Relaxed structures from a DFT study of CH2NH2 adsorbed on Si-terminated tetragonal WSi2(112)

They can include metastable forms and reference structures, such as a clean host or a free molecule. Learned potentials proposed many of the starting structures, and made any amorphous part.

A slab (CH4NSi60W24), relaxed in rev-vdW-DF2 with the first 48 atoms held:
90
Lattice="12.8777 0 0 -3.2607 9.6582 0 0 0 25" pbc="T T F"
Si 3.079 3.092 6
Si 9.518 3.092 6
Si -0.154 6.311 6
Si 6.285 6.311 6
Si 3.051 9.531 6
Si 9.49 9.531 6
Si 5.51 2.3 6.67
Si 11.949 2.3 6.67
Si 2.276 5.519 6.67
Si 8.715 5.519 6.67
Si -0.957 8.739 6.67
Si 5.482 8.739 6.67
W 1.479 1.485 7.322
W 7.918 1.485 7.322
W 4.685 4.705 7.322
W 11.124 4.705 7.322
W 1.451 7.924 7.322
W 7.89 7.924 7.322
Si 3.887 0.671 7.973
Si 10.326 0.671 7.973
Si 0.654 3.89 7.973
Si 7.093 3.89 7.973
Si 3.86 7.109 7.973
Si 10.299 7.109 7.973
Si 3.085 3.098 8.643
Si 9.524 3.098 8.643
Si -0.148 6.317 8.643
Si 6.29 6.317 8.643
Si 3.057 9.537 8.643
Si 9.496 9.537 8.643
W 5.493 2.283 9.294
W 11.932 2.283 9.294
W 2.26 5.503 9.294
W 8.699 5.503 9.294
W -0.973 8.722 9.294
W 5.465 8.722 9.294
Si 1.462 1.468 9.946
Si 7.901 1.468 9.946
Si 4.668 4.688 9.946
Si 11.107 4.688 9.946
Si 1.435 7.907 9.946
Si 7.874 7.907 9.946
Si 3.893 0.676 10.616
Si 10.332 0.676 10.616
Si 0.66 3.896 10.616
Si 7.099 3.896 10.616
Si 3.866 7.115 10.616
Si 10.304 7.115 10.616
W 3.074 3.095 11.266
W 9.518 3.09 11.27
W -0.154 6.31 11.273
W 6.281 6.309 11.271
W 3.057 9.525 11.262
W 9.489 9.529 11.273
Si 5.511 2.298 11.875
Si 11.945 2.299 11.878
Si 2.269 5.52 11.877
Si 8.707 5.519 11.877
Si -0.959 8.738 11.885
Si 5.474 8.739 11.879
Si 1.472 1.447 12.771
Si 7.902 1.454 12.768
Si 4.668 4.673 12.754
Si 11.111 4.672 12.759
Si 1.431 7.904 12.782
Si 7.874 7.892 12.761
W 3.918 0.699 13.159
W 10.358 0.702 13.177
W 0.685 3.923 13.185
W 7.122 3.922 13.183
W 3.885 7.139 13.178
W 10.322 7.138 13.171
Si 3.084 3.037 13.883
Si 9.526 3.044 13.886
Si -0.167 6.279 13.879
Si 6.289 6.267 13.887
Si 3.054 9.492 13.879
Si 9.508 9.47 13.889
Si -0.71 2.192 14.375
Si 5.644 2.237 14.365
Si 2.472 5.43 14.376
Si 8.933 5.428 14.37
Si 5.682 8.651 14.379
Si -0.732 8.641 14.5
C -0.804 8.585 16.446
H -2.316 7.206 16.698
H 0.233 8.72 16.796
H -1.366 9.48 16.761
H -0.807 6.568 16.87
N -1.375 7.4 17.055

A slab (CH4NSi60W24), relaxed in rev-vdW-DF2 with the first 48 atoms held:
90
Lattice="12.8777 0 0 -3.2607 9.6582 0 0 0 25" pbc="T T F"
Si 3.079 3.092 6
Si 9.518 3.092 6
Si -0.154 6.311 6
Si 6.285 6.311 6
Si 3.051 9.531 6
Si 9.49 9.531 6
Si 5.51 2.3 6.67
Si 11.949 2.3 6.67
Si 2.276 5.519 6.67
Si 8.715 5.519 6.67
Si -0.957 8.739 6.67
Si 5.482 8.739 6.67
W 1.479 1.485 7.322
W 7.918 1.485 7.322
W 4.685 4.705 7.322
W 11.124 4.705 7.322
W 1.451 7.924 7.322
W 7.89 7.924 7.322
Si 3.887 0.671 7.973
Si 10.326 0.671 7.973
Si 0.654 3.89 7.973
Si 7.093 3.89 7.973
Si 3.86 7.109 7.973
Si 10.299 7.109 7.973
Si 3.085 3.098 8.643
Si 9.524 3.098 8.643
Si -0.148 6.317 8.643
Si 6.29 6.317 8.643
Si 3.057 9.537 8.643
Si 9.496 9.537 8.643
W 5.493 2.283 9.294
W 11.932 2.283 9.294
W 2.26 5.503 9.294
W 8.699 5.503 9.294
W -0.973 8.722 9.294
W 5.465 8.722 9.294
Si 1.462 1.468 9.946
Si 7.901 1.468 9.946
Si 4.668 4.688 9.946
Si 11.107 4.688 9.946
Si 1.435 7.907 9.946
Si 7.874 7.907 9.946
Si 3.893 0.676 10.616
Si 10.332 0.676 10.616
Si 0.66 3.896 10.616
Si 7.099 3.896 10.616
Si 3.866 7.115 10.616
Si 10.304 7.115 10.616
W -0.161 6.298 11.234
W 3.073 3.097 11.265
W 9.518 3.091 11.268
W 6.283 6.311 11.269
W 3.059 9.532 11.258
W 9.492 9.532 11.281
Si 5.51 2.302 11.873
Si 11.942 2.302 11.88
Si 2.254 5.531 11.878
Si 8.707 5.521 11.876
Si -0.941 8.715 11.862
Si 5.474 8.737 11.88
Si 1.474 1.464 12.732
Si 11.127 4.686 12.736
Si 7.903 1.459 12.767
Si 4.662 4.678 12.76
Si 7.881 7.895 12.769
Si 1.368 7.849 12.895
W 3.911 0.702 13.17
W 10.362 0.705 13.185
W 0.685 3.927 13.191
W 7.12 3.927 13.185
W 3.878 7.141 13.177
W 10.343 7.138 13.172
Si 3.084 3.048 13.877
Si 9.531 3.048 13.879
Si 6.287 6.276 13.88
Si 3.042 9.489 13.863
Si 9.523 9.482 13.893
Si -0.204 6.231 14.012
Si -0.709 2.195 14.382
Si 5.644 2.242 14.364
Si 8.955 5.409 14.366
Si 2.441 5.452 14.38
Si -0.776 8.684 14.444
Si 5.66 8.664 14.383
N -0.535 6.479 16.083
H -1.474 6.093 16.247
C -0.522 7.964 16.248
H 0.474 8.267 16.598
H 0.133 5.995 16.694
H -1.279 8.302 16.971

A slab (CH4NSi60W24), relaxed in rev-vdW-DF2 with the first 48 atoms held:
90
Lattice="12.8777 0 0 -3.2607 9.6582 0 0 0 25" pbc="T T F"
Si 3.079 3.092 6
Si 9.518 3.092 6
Si -0.154 6.311 6
Si 6.285 6.311 6
Si 3.051 9.531 6
Si 9.49 9.531 6
Si 5.51 2.3 6.67
Si 11.949 2.3 6.67
Si 2.276 5.519 6.67
Si 8.715 5.519 6.67
Si -0.957 8.739 6.67
Si 5.482 8.739 6.67
W 1.479 1.485 7.322
W 7.918 1.485 7.322
W 4.685 4.705 7.322
W 11.124 4.705 7.322
W 1.451 7.924 7.322
W 7.89 7.924 7.322
Si 3.887 0.671 7.973
Si 10.326 0.671 7.973
Si 0.654 3.89 7.973
Si 7.093 3.89 7.973
Si 3.86 7.109 7.973
Si 10.299 7.109 7.973
Si 3.085 3.098 8.643
Si 9.524 3.098 8.643
Si -0.148 6.317 8.643
Si 6.29 6.317 8.643
Si 3.057 9.537 8.643
Si 9.496 9.537 8.643
W 5.493 2.283 9.294
W 11.932 2.283 9.294
W 2.26 5.503 9.294
W 8.699 5.503 9.294
W -0.973 8.722 9.294
W 5.465 8.722 9.294
Si 1.462 1.468 9.946
Si 7.901 1.468 9.946
Si 4.668 4.688 9.946
Si 11.107 4.688 9.946
Si 1.435 7.907 9.946
Si 7.874 7.907 9.946
Si 3.893 0.676 10.616
Si 10.332 0.676 10.616
Si 0.66 3.896 10.616
Si 7.099 3.896 10.616
Si 3.866 7.115 10.616
Si 10.304 7.115 10.616
W 6.274 6.308 11.242
W 3.077 3.09 11.266
W 9.522 3.094 11.283
W -0.149 6.306 11.263
W 3.054 9.527 11.269
W 9.489 9.536 11.263
Si 5.499 2.299 11.873
Si 11.945 2.295 11.877
Si 2.272 5.52 11.882
Si 8.697 5.531 11.865
Si -0.957 8.738 11.876
Si 5.486 8.722 11.878
Si 4.681 4.685 12.743
Si 1.46 1.459 12.769
Si 7.909 1.459 12.759
Si 11.114 4.692 12.756
Si 1.436 7.893 12.778
Si 7.838 7.847 12.851
W 3.922 0.703 13.188
W 10.353 0.701 13.183
W 0.681 3.921 13.179
W 7.116 3.927 13.159
W 3.904 7.134 13.189
W 10.324 7.132 13.171
Si 3.088 3.06 13.875
Si 9.505 3.101 13.895
Si -0.154 6.281 13.878
Si 3.066 9.502 13.872
Si 9.482 9.496 13.87
Si 6.245 6.231 14.02
Si 5.694 2.244 14.369
Si 12.046 2.292 14.379
Si 2.456 5.437 14.395
Si 8.775 5.542 14.449
Si -0.861 8.706 14.369
Si 5.626 8.701 14.374
N 6.53 5.826 16.074
H 6.148 4.878 16.194
C 8.016 5.824 16.237
H 8.326 6.82 16.583
H 6.056 6.458 16.731
H 8.342 5.071 16.969

A slab (CH4NSi60W24), relaxed in rev-vdW-DF2 with the first 48 atoms held:
90
Lattice="12.8777 0 0 -3.2607 9.6582 0 0 0 25" pbc="T T F"
Si 3.079 3.092 6
Si 9.518 3.092 6
Si -0.154 6.311 6
Si 6.285 6.311 6
Si 3.051 9.531 6
Si 9.49 9.531 6
Si 5.51 2.3 6.67
Si 11.949 2.3 6.67
Si 2.276 5.519 6.67
Si 8.715 5.519 6.67
Si -0.957 8.739 6.67
Si 5.482 8.739 6.67
W 1.479 1.485 7.322
W 7.918 1.485 7.322
W 4.685 4.705 7.322
W 11.124 4.705 7.322
W 1.451 7.924 7.322
W 7.89 7.924 7.322
Si 3.887 0.671 7.973
Si 10.326 0.671 7.973
Si 0.654 3.89 7.973
Si 7.093 3.89 7.973
Si 3.86 7.109 7.973
Si 10.299 7.109 7.973
Si 3.085 3.098 8.643
Si 9.524 3.098 8.643
Si -0.148 6.317 8.643
Si 6.29 6.317 8.643
Si 3.057 9.537 8.643
Si 9.496 9.537 8.643
W 5.493 2.283 9.294
W 11.932 2.283 9.294
W 2.26 5.503 9.294
W 8.699 5.503 9.294
W -0.973 8.722 9.294
W 5.465 8.722 9.294
Si 1.462 1.468 9.946
Si 7.901 1.468 9.946
Si 4.668 4.688 9.946
Si 11.107 4.688 9.946
Si 1.435 7.907 9.946
Si 7.874 7.907 9.946
Si 3.893 0.676 10.616
Si 10.332 0.676 10.616
Si 0.66 3.896 10.616
Si 7.099 3.896 10.616
Si 3.866 7.115 10.616
Si 10.304 7.115 10.616
W 3.078 3.085 11.268
W 9.523 3.081 11.269
W -0.159 6.311 11.267
W 6.284 6.319 11.27
W 3.056 9.528 11.279
W 9.475 9.534 11.285
Si 5.516 2.289 11.885
Si 11.935 2.291 11.905
Si 2.269 5.518 11.868
Si 8.713 5.519 11.886
Si -0.964 8.738 11.888
Si 5.475 8.758 11.865
Si 1.473 1.467 12.747
Si 4.657 4.655 12.744
Si 11.132 4.698 12.746
Si 7.909 1.441 12.83
Si 1.43 7.893 12.76
Si 7.865 7.907 12.796
W 3.918 0.702 13.18
W 0.704 3.939 13.159
W 7.126 3.914 13.175
W 3.87 7.121 13.158
W 10.322 7.147 13.183
W 10.347 0.713 13.284
Si 9.56 3.128 13.831
Si 3.093 3.058 13.886
Si 6.277 6.205 13.857
Si -0.142 6.279 13.887
Si 3.06 9.475 13.9
Si 9.513 9.51 13.894
Si 5.672 2.238 14.402
Si -0.639 2.274 14.432
Si 2.45 5.452 14.368
Si 8.862 5.482 14.415
Si 5.655 8.442 14.384
Si -0.761 8.66 14.403
N 9.985 0.667 15.689
H 9.268 1.383 15.844
C 6.198 8.994 16.119
H 10.819 0.969 16.216
H 7.041 8.362 16.438
H 5.463 9.06 16.934

A slab (CH4NSi60W24), relaxed in rev-vdW-DF2 with the first 48 atoms held:
90
Lattice="12.8777 0 0 -3.2607 9.6582 0 0 0 25" pbc="T T F"
Si 3.079 3.092 6
Si 9.518 3.092 6
Si -0.154 6.311 6
Si 6.285 6.311 6
Si 3.051 9.531 6
Si 9.49 9.531 6
Si 5.51 2.3 6.67
Si 11.949 2.3 6.67
Si 2.276 5.519 6.67
Si 8.715 5.519 6.67
Si -0.957 8.739 6.67
Si 5.482 8.739 6.67
W 1.479 1.485 7.322
W 7.918 1.485 7.322
W 4.685 4.705 7.322
W 11.124 4.705 7.322
W 1.451 7.924 7.322
W 7.89 7.924 7.322
Si 3.887 0.671 7.973
Si 10.326 0.671 7.973
Si 0.654 3.89 7.973
Si 7.093 3.89 7.973
Si 3.86 7.109 7.973
Si 10.299 7.109 7.973
Si 3.085 3.098 8.643
Si 9.524 3.098 8.643
Si -0.148 6.317 8.643
Si 6.29 6.317 8.643
Si 3.057 9.537 8.643
Si 9.496 9.537 8.643
W 5.493 2.283 9.294
W 11.932 2.283 9.294
W 2.26 5.503 9.294
W 8.699 5.503 9.294
W -0.973 8.722 9.294
W 5.465 8.722 9.294
Si 1.462 1.468 9.946
Si 7.901 1.468 9.946
Si 4.668 4.688 9.946
Si 11.107 4.688 9.946
Si 1.435 7.907 9.946
Si 7.874 7.907 9.946
Si 3.893 0.676 10.616
Si 10.332 0.676 10.616
Si 0.66 3.896 10.616
Si 7.099 3.896 10.616
Si 3.866 7.115 10.616
Si 10.304 7.115 10.616
W 3.076 3.09 11.271
W 9.517 3.091 11.273
W -0.147 6.306 11.261
W 6.284 6.311 11.274
W 3.051 9.529 11.269
W 9.484 9.535 11.266
Si 5.501 2.299 11.878
Si 11.94 2.302 11.877
Si 2.268 5.519 11.878
Si 8.714 5.517 11.884
Si -0.956 8.738 11.875
Si 5.479 8.737 11.878
Si 1.461 1.454 12.757
Si 7.904 1.455 12.76
Si 4.668 4.674 12.763
Si 11.099 4.685 12.791
Si 1.435 7.894 12.768
Si 7.881 7.891 12.772
W 3.916 0.702 13.183
W 10.355 0.705 13.184
W 0.68 3.92 13.178
W 7.115 3.917 13.17
W 3.893 7.141 13.178
W 10.33 7.138 13.157
Si 3.083 3.049 13.886
Si 9.504 3.071 13.884
Si -0.152 6.273 13.878
Si 6.304 6.26 13.888
Si 3.058 9.49 13.883
Si 9.493 9.479 13.884
Si 5.714 2.222 14.375
Si 12.125 2.225 14.374
Si 2.471 5.435 14.379
Si -0.825 8.677 14.367
Si 5.669 8.659 14.38
Si 8.896 5.458 14.503
C 8.822 5.58 16.442
H 9.272 7.581 16.64
H 7.656 7.266 16.672
H 8.045 4.885 16.798
H 9.792 5.214 16.818
N 8.57 6.912 16.97
